Relaxed structures from a DFT study of gaseous BrO2; name: bromine dioxide

They can include metastable forms and fragments. An ion may have rearranged or come apart. Learned potentials proposed many of the starting structures.

The neutral form of BrO2 (1 Br and 2 O atoms, doublet), relaxed in ωB97X-D3(BJ):
3
pbc="F F F"
Br -0.459 0.337 -0.189
O -0.633 -1.159 0.422
O 1.092 0.823 -0.233

The cation of BrO2 (1 Br and 2 O atoms, charge +1, singlet), relaxed in ωB97X-D3(BJ):
3
pbc="F F F"
Br -0.461 0.326 -0.203
O -0.604 -1.153 0.406
O 1.065 0.827 -0.203

The anion of BrO2 (1 Br and 2 O atoms, charge -1, singlet), relaxed in ωB97X-D3(BJ):
3
pbc="F F F"
Br -0.494 0.392 -0.13
O -0.655 -1.215 0.414
O 1.149 0.823 -0.283
